Relaxed structures from a DFT study of these cases:
- TiCl4 adsorbed on a full inhibitor layer of (dimethylamino)trimethylsilane (bound by SiMe3(NMe2) → SiC5H14N* + ½ H2; 1.9 per nm²) on bare Ru(0001)
- the reaction [C5H14NSi]* + TiCl4 → Cl* + [C5H14NSi]TiCl3* at a full inhibitor layer of (dimethylamino)trimethylsilane (bound by SiMe3(NMe2) → SiC5H14N* + ½ H2; 1.9 per nm²) on bare Ru(0001)
- the reaction TiCl4 → TiCl3* + Cl* at a full inhibitor layer of (dimethylamino)trimethylsilane (bound by SiMe3(NMe2) → SiC5H14N* + ½ H2; 1.9 per nm²) on bare Ru(0001)
- the reaction TiCl4 → TiCl4* (between the inhibitors) at a full inhibitor layer of (dimethylamino)trimethylsilane (bound by SiMe3(NMe2) → SiC5H14N* + ½ H2; 1.9 per nm²) on bare Ru(0001)
- TiCl4 adsorbed on a full inhibitor layer of (dimethylamino)trimethylsilane (bound by SiMe3(NMe2) → SiC5H14N* + ½ H2; 1.9 per nm²), less one molecule per cell, on bare Ru(0001)
- the reaction TiCl4 → TiCl3* + Cl* at a full inhibitor layer of (dimethylamino)trimethylsilane (bound by SiMe3(NMe2) → SiC5H14N* + ½ H2; 1.9 per nm²), less one molecule per cell, on bare Ru(0001)

They can include metastable forms and reference structures, such as a clean host or a free molecule. Learned potentials proposed many of the starting structures, and made any amorphous part.

A slab (C15Cl4H42N3Ru100Si3Ti), relaxed in r2SCAN+rVV10 with the first 50 atoms held:
168
Lattice="13.485 0 0 -6.7425 11.6784 0 0 0 27.5" pbc="T T F"
Ru 0 1.557 6
Ru 2.697 1.557 6
Ru 5.394 1.557 6
Ru 8.091 1.557 6
Ru 10.788 1.557 6
Ru -1.349 3.893 6
Ru 1.348 3.893 6
Ru 4.045 3.893 6
Ru 6.742 3.893 6
Ru 9.439 3.893 6
Ru -2.697 6.229 6
Ru 0 6.229 6
Ru 2.697 6.229 6
Ru 5.394 6.229 6
Ru 8.091 6.229 6
Ru -4.046 8.564 6
Ru -1.349 8.564 6
Ru 1.348 8.564 6
Ru 4.045 8.564 6
Ru 6.742 8.564 6
Ru -5.394 10.9 6
Ru -2.697 10.9 6
Ru 0 10.9 6
Ru 2.697 10.9 6
Ru 5.394 10.9 6
Ru 1.348 0.779 8.126
Ru 4.045 0.779 8.126
Ru 6.742 0.779 8.126
Ru 9.439 0.779 8.126
Ru 12.136 0.779 8.126
Ru 0 3.114 8.126
Ru 2.697 3.114 8.126
Ru 5.394 3.114 8.126
Ru 8.091 3.114 8.126
Ru 10.788 3.114 8.126
Ru -1.349 5.45 8.126
Ru 1.348 5.45 8.126
Ru 4.045 5.45 8.126
Ru 6.742 5.45 8.126
Ru 9.439 5.45 8.126
Ru -2.697 7.786 8.126
Ru 0 7.786 8.126
Ru 2.697 7.786 8.126
Ru 5.394 7.786 8.126
Ru 8.091 7.786 8.126
Ru -4.046 10.121 8.126
Ru -1.349 10.121 8.126
Ru 1.348 10.121 8.126
Ru 4.045 10.121 8.126
Ru 6.742 10.121 8.126
Ru 0.006 1.566 10.247
Ru 2.692 1.566 10.249
Ru 5.403 1.567 10.243
Ru -1.349 3.895 10.224
Ru 4.046 3.897 10.243
Ru -2.69 6.227 10.249
Ru -1.34 8.558 10.237
Ru 4.04 8.563 10.245
Ru 6.737 8.57 10.238
Ru -5.391 10.922 10.236
Ru 8.091 1.557 10.253
Ru 10.782 1.557 10.259
Ru 1.351 3.892 10.258
Ru 6.743 3.901 10.255
Ru 9.432 3.887 10.254
Ru 0.006 6.228 10.27
Ru 2.697 6.229 10.263
Ru 5.403 6.23 10.266
Ru 8.071 6.235 10.257
Ru -4.055 8.572 10.262
Ru 1.343 8.564 10.259
Ru -2.689 10.88 10.256
Ru 0.008 10.885 10.257
Ru 2.688 10.895 10.255
Ru 5.393 10.901 10.252
Ru 4.06 0.788 12.265
Ru 6.722 0.784 12.312
Ru 9.463 0.792 12.291
Ru 12.108 0.75 12.277
Ru 0.006 3.101 12.329
Ru 2.709 3.099 12.29
Ru 5.373 3.125 12.277
Ru 8.098 3.09 12.292
Ru 10.765 3.092 12.309
Ru 4.056 5.445 12.285
Ru -1.336 5.463 12.301
Ru 9.432 5.475 12.283
Ru 8.126 7.745 12.337
Ru -2.693 7.804 12.292
Ru -0.018 7.794 12.295
Ru 2.734 7.789 12.288
Ru 5.381 7.811 12.287
Ru -4.081 10.147 12.323
Ru 4.077 10.112 12.281
Ru 6.745 10.131 12.306
Ru -1.319 10.154 12.341
Ru 1.354 0.775 12.358
Ru 6.706 5.43 12.416
Ru 1.374 5.466 12.355
Ru 1.398 10.094 12.408
C 9.142 6.924 14.069
C -1.071 11.36 14.107
H 6.367 0.599 14.214
H 9.523 5.834 14.172
C -5.287 11.294 14.154
Cl -1.293 3.894 14.281
H -4.427 10.55 14.289
H 7.288 10.7 14.415
H -3.498 7.497 14.505
H 4.736 0.045 14.56
H 12.56 1.114 14.567
N 6.716 5.379 14.735
N 1.509 10.122 14.728
H 8.621 0.54 14.846
H 3.902 1.732 14.836
H 6.625 3.272 14.789
H 8.274 3.925 14.845
H -0.795 7.826 14.822
H 3.322 11.197 14.756
H 4.74 4.653 14.902
Cl 1.477 5.401 14.854
H 4.871 6.417 14.944
H 1.626 8.015 14.947
H 6.03 8.545 14.889
H 3.188 8.851 14.882
H 2.711 2.976 15.006
C 7.248 4.076 15.199
C 2.317 11.274 15.186
C 5.34 5.491 15.276
Si 7.758 6.754 15.316
C 2.162 8.907 15.264
Si -0.202 10.237 15.316
C 3.079 2.056 15.477
Si 1.8 0.712 15.65
C -0.912 8.545 15.64
C 12.514 0.991 15.655
C 6.698 8.24 15.701
H -1.989 8.657 15.806
H 7.37 9.079 15.903
H 5.662 11.601 15.88
H 11.638 1.523 16.032
Ti 0.34 3.773 16.107
N 0.262 1.535 16.283
H 7.234 4.01 16.294
H 2.4 11.289 16.281
H 5.34 5.45 16.374
H 2.199 8.93 16.363
H 3.481 2.326 16.457
H -0.482 8.11 16.548
H 6.111 8.056 16.605
H -3.441 10.712 16.575
H 6.87 0.459 16.93
H 9.244 5.451 16.871
C 8.526 6.269 16.957
C -0.182 11.092 16.992
C -4.304 11.241 16.993
H 9.074 7.133 17.348
H -5.025 10.481 17.299
Cl -1.393 4.502 17.361
H -1.193 11.075 17.408
H 7.778 5.996 17.708
H 0.466 10.586 17.712
C 0.108 1.294 17.754
Cl 1.871 4.047 17.788
H 2.779 0.091 17.886
H -0.083 0.233 17.937
H -0.741 1.871 18.123
H 0.997 1.607 18.291

A slab (C15Cl4H42N3Ru100Si3Ti, net moment 1 μB), relaxed in r2SCAN+rVV10 with the first 50 atoms held:
168
Lattice="13.485 0 0 -6.7425 11.6784 0 0 0 27.5" pbc="T T F"
Ru 0 1.557 6
Ru 2.697 1.557 6
Ru 5.394 1.557 6
Ru 8.091 1.557 6
Ru 10.788 1.557 6
Ru -1.349 3.893 6
Ru 1.348 3.893 6
Ru 4.045 3.893 6
Ru 6.742 3.893 6
Ru 9.439 3.893 6
Ru -2.697 6.229 6
Ru 0 6.229 6
Ru 2.697 6.229 6
Ru 5.394 6.229 6
Ru 8.091 6.229 6
Ru -4.046 8.564 6
Ru -1.349 8.564 6
Ru 1.348 8.564 6
Ru 4.045 8.564 6
Ru 6.742 8.564 6
Ru -5.394 10.9 6
Ru -2.697 10.9 6
Ru 0 10.9 6
Ru 2.697 10.9 6
Ru 5.394 10.9 6
Ru 1.348 0.779 8.126
Ru 4.045 0.779 8.126
Ru 6.742 0.779 8.126
Ru 9.439 0.779 8.126
Ru 12.136 0.779 8.126
Ru 0 3.114 8.126
Ru 2.697 3.114 8.126
Ru 5.394 3.114 8.126
Ru 8.091 3.114 8.126
Ru 10.788 3.114 8.126
Ru -1.349 5.45 8.126
Ru 1.348 5.45 8.126
Ru 4.045 5.45 8.126
Ru 6.742 5.45 8.126
Ru 9.439 5.45 8.126
Ru -2.697 7.786 8.126
Ru 0 7.786 8.126
Ru 2.697 7.786 8.126
Ru 5.394 7.786 8.126
Ru 8.091 7.786 8.126
Ru -4.046 10.121 8.126
Ru -1.349 10.121 8.126
Ru 1.348 10.121 8.126
Ru 4.045 10.121 8.126
Ru 6.742 10.121 8.126
Ru 0.002 1.562 10.232
Ru 2.693 1.558 10.244
Ru 5.397 1.559 10.249
Ru -1.343 3.889 10.243
Ru 1.348 3.895 10.244
Ru 4.049 3.896 10.239
Ru -2.693 6.234 10.244
Ru 4.04 8.561 10.25
Ru -5.403 10.919 10.225
Ru -2.684 10.897 10.249
Ru 8.093 1.558 10.254
Ru 10.782 1.553 10.259
Ru 6.738 3.902 10.254
Ru 9.436 3.887 10.25
Ru 0.012 6.229 10.26
Ru 2.697 6.227 10.259
Ru 5.403 6.229 10.265
Ru 8.073 6.23 10.278
Ru -4.059 8.561 10.256
Ru -1.338 8.564 10.265
Ru 1.349 8.571 10.268
Ru 6.736 8.568 10.251
Ru 0.01 10.89 10.251
Ru 2.692 10.895 10.263
Ru 5.391 10.898 10.264
Ru 4.064 0.807 12.279
Ru 6.726 0.801 12.279
Ru 9.465 0.785 12.295
Ru 12.111 0.77 12.287
Ru 0.05 3.099 12.279
Ru 2.697 3.112 12.293
Ru 5.373 3.081 12.28
Ru 8.067 3.075 12.296
Ru 10.793 3.104 12.31
Ru -1.342 5.424 12.288
Ru 1.382 5.416 12.297
Ru 9.457 5.434 12.276
Ru 4.014 5.451 12.294
Ru -2.706 7.803 12.278
Ru 0.018 7.761 12.342
Ru 2.729 7.76 12.286
Ru 5.375 7.799 12.303
Ru 8.12 7.761 12.348
Ru -1.37 10.136 12.338
Ru 4.064 10.125 12.293
Ru 6.742 10.147 12.328
Ru -4.066 10.153 12.276
Ru 1.342 0.777 12.361
Ru 6.716 5.421 12.401
Ru 1.367 10.137 12.39
C -5.376 11.14 14.061
H 0.282 7.015 14.153
H -4.466 10.456 14.192
Cl -2.527 4.642 14.284
H 7.229 10.447 14.284
C 8.609 7.544 14.428
H 7.351 3.218 14.548
C -1.606 10.151 14.462
H -3.96 6.969 14.64
H 5.09 7.964 14.603
H 9.072 0.418 14.738
H 12.23 1.549 14.658
N 6.666 5.223 14.677
N 1.393 10.193 14.665
H 7.297 0.46 14.83
H 0.188 2.609 14.766
H 5.046 3.864 14.803
H 4.564 5.572 14.779
H -2.459 9.523 14.763
H 3.492 9.994 14.807
H -1.804 11.162 14.835
H -4.71 8.538 14.863
H 2.603 8.46 14.862
H 8.611 4.416 14.972
C 7.571 4.139 15.12
C -0.031 7.564 15.085
H 3.798 1.299 15.181
H 2.593 2.575 15.16
C 5.311 4.867 15.159
C 2.587 9.503 15.191
C 1.446 11.587 15.151
C -0.566 2.066 15.347
Si -0.137 9.413 15.27
Si 7.215 6.809 15.389
H -0.998 7.132 15.36
C 5.713 7.915 15.512
Si 1.61 0.349 15.713
C 2.906 1.674 15.695
H 6.039 8.939 15.716
H 0.704 7.17 15.795
H -1.203 2.797 15.879
H 5.475 11.179 15.912
H 7.416 3.907 16.182
H 1.512 11.616 16.246
N 0.062 1.121 16.289
H 5.27 4.862 16.257
H 5.06 7.597 16.33
H 2.613 9.538 16.29
C 12.532 0.137 16.748
H 3.188 1.951 16.716
Cl 1.193 4.576 16.783
H -3.687 10.369 16.762
H -5.362 9.85 16.916
C -4.703 10.72 16.972
H 11.655 0.666 17.126
C -0.203 9.695 17.128
H 8.697 5.9 17.197
C 7.762 6.464 17.152
H -0.414 10.734 17.389
H -1.024 9.091 17.527
H 6.203 11.204 17.548
Ti 0.168 2.763 17.679
H 7.013 5.929 17.741
H 7.94 7.42 17.654
H 0.7 9.385 17.659
H -4.717 11.107 17.992
Cl -1.91 3.37 18.349
Cl 1.348 1.755 19.29

A slab (C10Cl4H28N2Ru100Si2Ti), relaxed in r2SCAN+rVV10 with the first 50 atoms held:
147
Lattice="13.485 0 0 -6.7425 11.6784 0 0 0 25" pbc="T T F"
Ru 0 1.557 6
Ru 2.697 1.557 6
Ru 5.394 1.557 6
Ru 8.091 1.557 6
Ru 10.788 1.557 6
Ru -1.349 3.893 6
Ru 1.348 3.893 6
Ru 4.045 3.893 6
Ru 6.742 3.893 6
Ru 9.439 3.893 6
Ru -2.697 6.229 6
Ru 0 6.229 6
Ru 2.697 6.229 6
Ru 5.394 6.229 6
Ru 8.091 6.229 6
Ru -4.046 8.564 6
Ru -1.349 8.564 6
Ru 1.348 8.564 6
Ru 4.045 8.564 6
Ru 6.742 8.564 6
Ru -5.394 10.9 6
Ru -2.697 10.9 6
Ru 0 10.9 6
Ru 2.697 10.9 6
Ru 5.394 10.9 6
Ru 1.348 0.779 8.126
Ru 4.045 0.779 8.126
Ru 6.742 0.779 8.126
Ru 9.439 0.779 8.126
Ru 12.136 0.779 8.126
Ru 0 3.114 8.126
Ru 2.697 3.114 8.126
Ru 5.394 3.114 8.126
Ru 8.091 3.114 8.126
Ru 10.788 3.114 8.126
Ru -1.349 5.45 8.126
Ru 1.348 5.45 8.126
Ru 4.045 5.45 8.126
Ru 6.742 5.45 8.126
Ru 9.439 5.45 8.126
Ru -2.697 7.786 8.126
Ru 0 7.786 8.126
Ru 2.697 7.786 8.126
Ru 5.394 7.786 8.126
Ru 8.091 7.786 8.126
Ru -4.046 10.121 8.126
Ru -1.349 10.121 8.126
Ru 1.348 10.121 8.126
Ru 4.045 10.121 8.126
Ru 6.742 10.121 8.126
Ru 0.005 1.571 10.248
Ru 8.089 1.56 10.247
Ru -1.343 3.897 10.246
Ru 6.743 3.885 10.206
Ru -4.041 8.561 10.212
Ru -1.347 8.557 10.234
Ru 4.036 8.568 10.248
Ru -5.393 10.91 10.249
Ru 2.692 1.565 10.263
Ru 5.389 1.562 10.261
Ru 10.786 1.56 10.255
Ru 1.343 3.89 10.262
Ru 4.056 3.898 10.255
Ru 9.437 3.903 10.27
Ru -2.705 6.224 10.273
Ru -0.001 6.223 10.255
Ru 2.694 6.231 10.261
Ru 5.396 6.243 10.258
Ru 8.088 6.23 10.278
Ru 6.733 8.547 10.279
Ru 1.345 8.573 10.265
Ru -2.687 10.896 10.259
Ru 0.008 10.887 10.255
Ru 2.692 10.891 10.255
Ru 5.388 10.899 10.254
Ru 1.333 0.751 12.331
Ru 4.05 0.77 12.287
Ru 6.759 0.805 12.268
Ru 9.464 0.794 12.286
Ru 12.11 0.762 12.275
Ru 2.711 3.135 12.323
Ru 5.43 3.102 12.307
Ru 8.113 3.069 12.282
Ru 10.773 3.102 12.28
Ru -1.343 5.466 12.283
Ru 1.349 5.481 12.288
Ru 3.997 5.474 12.285
Ru -2.667 7.787 12.281
Ru -0.004 7.764 12.3
Ru 2.684 7.765 12.289
Ru -4.04 10.106 12.273
Ru 4.057 10.142 12.284
Ru 6.713 10.146 12.278
Ru -1.367 10.154 12.324
Ru -0.024 3.121 12.39
Ru 6.697 5.413 12.352
Ru 9.481 5.423 12.384
Ru 5.355 7.813 12.395
Ru 8.103 7.839 12.367
Ru 1.357 10.144 12.401
H 2.974 3.689 14.286
Ti 7.415 6.552 14.33
C 1.263 0.451 14.446
C -1.582 10.759 14.37
Cl 5.961 4.463 14.533
H 0.067 7.477 14.536
H 5.242 0.165 14.577
H 9.394 0.321 14.629
H 11.208 3.06 14.649
Cl -4.684 8.639 14.593
N -0.151 3.098 14.663
N 1.378 10.303 14.679
H 7.668 0.703 14.834
H 11.981 1.464 14.818
H -0.943 5.053 14.813
H -2.545 10.433 14.786
H -6.314 11.484 14.759
H -4.563 11.625 14.781
H 0.829 4.97 14.874
Cl 9.36 5.313 14.914
Cl 5.476 7.792 14.927
H 2.283 8.388 14.877
H 3.408 9.757 14.88
C -1.435 2.518 15.108
C 1.713 11.676 15.112
C 2.795 3.048 15.185
C -0.091 4.474 15.195
C 2.426 9.414 15.226
Si 1.21 2.072 15.302
H 3.655 2.38 15.278
Si -0.271 9.872 15.324
H -1.477 7.72 15.363
C -0.422 8.012 15.37
H 2.855 3.781 15.997
H 8.608 0.039 16.199
H 11.94 2.602 16.197
H -0.146 4.477 16.293
H 0.037 7.62 16.285
H 2.425 9.429 16.325
C 0.901 1.832 17.143
C -0.327 10.43 17.12
H -0.373 11.515 17.224
H 0.065 1.158 17.341
H 1.794 1.367 17.573
H -1.238 10.021 17.568
H 0.73 2.763 17.689
H 0.515 10.063 17.715

A slab (C10Cl4H28N2Ru100Si2Ti), relaxed in r2SCAN+rVV10 with the first 50 atoms held:
147
Lattice="13.485 0 0 -6.7425 11.6784 0 0 0 25" pbc="T T F"
Ru 0 1.557 6
Ru 2.697 1.557 6
Ru 5.394 1.557 6
Ru 8.091 1.557 6
Ru 10.788 1.557 6
Ru -1.349 3.893 6
Ru 1.348 3.893 6
Ru 4.045 3.893 6
Ru 6.742 3.893 6
Ru 9.439 3.893 6
Ru -2.697 6.229 6
Ru 0 6.229 6
Ru 2.697 6.229 6
Ru 5.394 6.229 6
Ru 8.091 6.229 6
Ru -4.046 8.564 6
Ru -1.349 8.564 6
Ru 1.348 8.564 6
Ru 4.045 8.564 6
Ru 6.742 8.564 6
Ru -5.394 10.9 6
Ru -2.697 10.9 6
Ru 0 10.9 6
Ru 2.697 10.9 6
Ru 5.394 10.9 6
Ru 1.348 0.779 8.126
Ru 4.045 0.779 8.126
Ru 6.742 0.779 8.126
Ru 9.439 0.779 8.126
Ru 12.136 0.779 8.126
Ru 0 3.114 8.126
Ru 2.697 3.114 8.126
Ru 5.394 3.114 8.126
Ru 8.091 3.114 8.126
Ru 10.788 3.114 8.126
Ru -1.349 5.45 8.126
Ru 1.348 5.45 8.126
Ru 4.045 5.45 8.126
Ru 6.742 5.45 8.126
Ru 9.439 5.45 8.126
Ru -2.697 7.786 8.126
Ru 0 7.786 8.126
Ru 2.697 7.786 8.126
Ru 5.394 7.786 8.126
Ru 8.091 7.786 8.126
Ru -4.046 10.121 8.126
Ru -1.349 10.121 8.126
Ru 1.348 10.121 8.126
Ru 4.045 10.121 8.126
Ru 6.742 10.121 8.126
Ru 0.004 1.569 10.246
Ru 2.696 1.57 10.249
Ru 5.386 1.563 10.247
Ru 6.74 3.883 10.206
Ru 5.373 6.239 10.218
Ru 8.11 6.235 10.222
Ru -1.352 8.552 10.227
Ru -5.391 10.919 10.249
Ru -2.696 10.889 10.249
Ru 5.386 10.9 10.246
Ru 8.096 1.555 10.25
Ru 10.778 1.56 10.258
Ru -1.345 3.89 10.253
Ru 1.348 3.889 10.267
Ru 4.051 3.903 10.293
Ru 9.432 3.897 10.292
Ru -2.696 6.223 10.267
Ru 0.001 6.218 10.256
Ru 2.691 6.223 10.27
Ru -4.037 8.563 10.259
Ru 1.346 8.569 10.265
Ru 4.036 8.568 10.25
Ru 6.742 8.556 10.268
Ru 0.011 10.881 10.252
Ru 2.69 10.891 10.26
Ru 4.053 0.749 12.283
Ru 6.723 0.746 12.265
Ru 1.33 0.75 12.321
Ru 9.46 0.78 12.291
Ru 12.092 0.769 12.266
Ru 2.695 3.106 12.318
Ru 5.416 3.109 12.324
Ru 8.088 3.095 12.328
Ru 10.777 3.105 12.294
Ru -1.339 5.474 12.29
Ru 1.334 5.474 12.295
Ru 6.746 5.459 12.264
Ru -2.671 7.794 12.299
Ru -0.016 7.757 12.283
Ru 2.679 7.779 12.294
Ru 5.397 7.835 12.325
Ru 8.088 7.825 12.328
Ru -4.05 10.103 12.283
Ru -1.361 10.146 12.327
Ru 4.054 10.139 12.283
Ru 6.748 10.147 12.287
Ru -0.014 3.109 12.4
Ru 4.027 5.473 12.371
Ru 9.459 5.457 12.375
Ru 1.378 10.093 12.411
C -1.193 11.429 14.047
H 6.331 0.573 14.182
C 1.067 0.203 14.368
H 3.058 3.243 14.45
Ti 6.745 5.54 14.437
H 4.636 0.205 14.491
H 11.255 3.263 14.646
Cl 6.832 7.988 14.573
H 6.896 11.318 14.625
N -0.12 3.013 14.678
Cl 6.615 3.115 14.656
N 1.339 10.111 14.728
H -4.827 11.285 14.745
H 11.802 1.574 14.811
H -0.921 7.819 14.794
H 3.165 11.161 14.844
H 8.475 0.525 14.883
H 1.087 4.749 14.902
H -0.662 5.039 14.934
Cl 9.116 5.46 14.893
Cl 4.372 5.694 14.887
H 1.445 7.994 14.908
H 3.007 8.829 14.933
C -1.474 2.607 15.109
C 2.143 11.25 15.229
Si 1.099 1.804 15.3
C 2.762 2.643 15.333
C 0.131 4.354 15.254
C 1.965 8.881 15.27
Si -0.4 10.245 15.266
H 3.557 1.905 15.475
C -1.145 8.563 15.565
H -2.236 8.662 15.584
H 11.9 2.698 16.197
H 2.82 3.351 16.165
H 2.179 11.254 16.326
H 0.134 4.315 16.353
H 1.959 8.887 16.369
H -0.823 8.176 16.537
H 6.635 0.462 16.889
C -0.423 11.097 16.94
C 0.654 1.471 17.098
H -0.254 0.872 17.197
H -1.451 11.081 17.315
H 1.469 0.893 17.544
H 0.536 2.377 17.698
H 0.195 10.585 17.683

A slab (C10Cl4H28N2Ru100Si2Ti), relaxed in r2SCAN+rVV10 with the first 50 atoms held:
147
Lattice="13.485 0 0 -6.7425 11.6784 0 0 0 25" pbc="T T F"
Ru 0 1.557 6
Ru 2.697 1.557 6
Ru 5.394 1.557 6
Ru 8.091 1.557 6
Ru 10.788 1.557 6
Ru -1.349 3.893 6
Ru 1.348 3.893 6
Ru 4.045 3.893 6
Ru 6.742 3.893 6
Ru 9.439 3.893 6
Ru -2.697 6.229 6
Ru 0 6.229 6
Ru 2.697 6.229 6
Ru 5.394 6.229 6
Ru 8.091 6.229 6
Ru -4.046 8.564 6
Ru -1.349 8.564 6
Ru 1.348 8.564 6
Ru 4.045 8.564 6
Ru 6.742 8.564 6
Ru -5.394 10.9 6
Ru -2.697 10.9 6
Ru 0 10.9 6
Ru 2.697 10.9 6
Ru 5.394 10.9 6
Ru 1.348 0.779 8.126
Ru 4.045 0.779 8.126
Ru 6.742 0.779 8.126
Ru 9.439 0.779 8.126
Ru 12.136 0.779 8.126
Ru 0 3.114 8.126
Ru 2.697 3.114 8.126
Ru 5.394 3.114 8.126
Ru 8.091 3.114 8.126
Ru 10.788 3.114 8.126
Ru -1.349 5.45 8.126
Ru 1.348 5.45 8.126
Ru 4.045 5.45 8.126
Ru 6.742 5.45 8.126
Ru 9.439 5.45 8.126
Ru -2.697 7.786 8.126
Ru 0 7.786 8.126
Ru 2.697 7.786 8.126
Ru 5.394 7.786 8.126
Ru 8.091 7.786 8.126
Ru -4.046 10.121 8.126
Ru -1.349 10.121 8.126
Ru 1.348 10.121 8.126
Ru 4.045 10.121 8.126
Ru 6.742 10.121 8.126
Ru 0.006 1.566 10.25
Ru 2.691 1.561 10.239
Ru 10.776 1.565 10.25
Ru 6.748 3.873 10.216
Ru -0.001 6.222 10.249
Ru 5.374 6.243 10.218
Ru 8.102 6.234 10.21
Ru -1.343 8.562 10.235
Ru 5.387 10.888 10.245
Ru 5.393 1.562 10.255
Ru 8.1 1.555 10.259
Ru -1.341 3.883 10.259
Ru 1.344 3.885 10.26
Ru 4.052 3.899 10.259
Ru 9.437 3.899 10.285
Ru -2.69 6.221 10.253
Ru 2.692 6.232 10.266
Ru -4.048 8.574 10.252
Ru 1.346 8.57 10.265
Ru 4.044 8.571 10.259
Ru 6.741 8.551 10.289
Ru -5.385 10.908 10.258
Ru -2.699 10.89 10.254
Ru 0.009 10.889 10.254
Ru 2.693 10.896 10.264
Ru 12.125 0.748 12.293
Ru 1.297 0.76 12.344
Ru 4.029 0.754 12.295
Ru 6.723 0.775 12.285
Ru 9.456 0.779 12.29
Ru 2.681 3.094 12.276
Ru 5.344 3.131 12.322
Ru 10.788 3.11 12.294
Ru 4.005 5.422 12.329
Ru 6.738 5.444 12.259
Ru -1.332 5.474 12.283
Ru 1.33 5.472 12.289
Ru 9.473 5.469 12.322
Ru -2.653 7.814 12.28
Ru -0.007 7.757 12.287
Ru 2.69 7.777 12.295
Ru 8.125 7.795 12.323
Ru -4.036 10.104 12.296
Ru 4.034 10.11 12.286
Ru 6.764 10.134 12.311
Ru -1.357 10.172 12.337
Ru 0.003 3.142 12.417
Ru 8.117 3.1 12.369
Ru 5.374 7.791 12.376
Ru 1.376 10.097 12.409
C 0.026 0.217 14.037
C -1.179 11.521 14.036
H 12.371 0.431 14.151
H 6.333 0.698 14.169
Ti 6.863 5.476 14.424
H 4.648 0.295 14.474
H 6.848 10.87 14.473
Cl 4.739 4.218 14.577
Cl 8.988 6.685 14.562
N -0.036 3.103 14.729
N 1.326 10.124 14.729
H 11.381 2.589 14.815
H -1.758 4.329 14.79
H 3.21 11.069 14.828
H 8.578 0.514 14.852
H 3.015 1.946 14.946
Cl 8.014 3.393 14.899
H 0.438 5.15 14.929
Cl 5.633 7.495 14.897
H -1.063 7.955 14.857
H 1.306 8.008 14.944
H 2.916 8.746 14.934
H 1.843 4.072 14.981
C -1.422 3.363 15.185
C 2.195 11.223 15.212
Si 0.571 1.479 15.303
C 0.806 4.184 15.295
C 1.885 8.868 15.283
Si -0.4 10.354 15.277
C -1.233 8.721 15.619
C 2.383 1.518 15.725
H -2.314 8.89 15.651
H 2.698 0.478 15.865
H -1.484 3.395 16.279
H 2.234 11.244 16.308
H 0.757 4.185 16.394
H 1.896 8.895 16.382
H -0.921 8.332 16.594
H 2.561 2.053 16.662
H 6.744 0.598 16.842
H 12.107 0.925 16.795
C -0.307 1.095 16.919
C -0.369 11.253 16.925
H 0.127 0.183 17.339
H -1.395 11.305 17.302
H -0.172 1.887 17.661
H 0.225 10.73 17.68
